Relaxed crystal structures

SnO2 (Pbcn), relaxed in HSE06:
{"group": "Pbcn", "cell": {"a": 4.719, "b": 5.746, "c": 15.855}, "sites": [["Sn", "4c", 0, 0.031, 0.25], ["Sn", "8d", 0.0028, 0.3481, 0.084], ["O", "8d", 0.2065, 0.3736, 0.5296], ["O", "8d", 0.2113, 0.072, 0.3623], ["O", "8d", 0.2259, 0.3058, 0.1951]]}

BaSn3O4 (P-62c), relaxed in HSE06:
{"group": "P-62c", "cell": {"a": 7.709, "c": 6.074}, "sites": [["Ba", "2c", "1/3", "2/3", 0.25], ["Sn", "6h", 0.3472, 0.1613, 0.25], ["O", "2d", "2/3", "1/3", 0.25], ["O", "6g", 0.3826, 0, 0]]}

SnGeO4 (Cmmm), relaxed in HSE06:
{"group": "Cmmm", "cell": {"a": 6.423, "b": 6.538, "c": 3.033}, "sites": [["Sn", "2a", 0, 0, 0], ["Ge", "2c", 0.5, 0, 0.5], ["O", "4h", 0.208, 0, 0.5], ["O", "4i", 0, 0.3169, 0]]}

SnGeO4 (P21/c), relaxed in HSE06:
{"group": "P2_1/c", "cell": {"a": 5.45, "b": 4.614, "c": 5.464, "beta": 112.45}, "sites": [["Sn", "2a", 0, 0, 0], ["Ge", "2d", 0.5, 0, 0.5], ["O", "4e", 0.1665, 0.3283, 0.8683], ["O", "4e", 0.6378, 0.2932, 0.3296]]}

TbSnO3Cl (C2/m), relaxed in HSE06:
{"group": "C2/m", "cell": {"a": 10.352, "b": 3.996, "c": 9.946, "beta": 107.31}, "sites": [["Tb", "4i", 0.225, 0, 0.1995], ["Sn", "4i", 0.3812, 0, 0.5687], ["O", "4i", 0.1727, 0, 0.4326], ["O", "4i", 0.3425, 0, 0.7542], ["O", "4i", 0.4154, 0, 0.3745], ["Cl", "4i", 0.1158, 0, 0.9055]]}

BaSn3O7 (P-62c), relaxed in HSE06:
{"group": "P-62c", "cell": {"a": 7.493, "c": 6.46}, "sites": [["Ba", "2c", "1/3", "2/3", 0.25], ["Sn", "6h", 0.335, 0.11, 0.25], ["O", "2d", "2/3", "1/3", 0.25], ["O", "6g", 0.4042, 0, 0], ["O", "6h", 0.7396, 0.9298, 0.25]]}
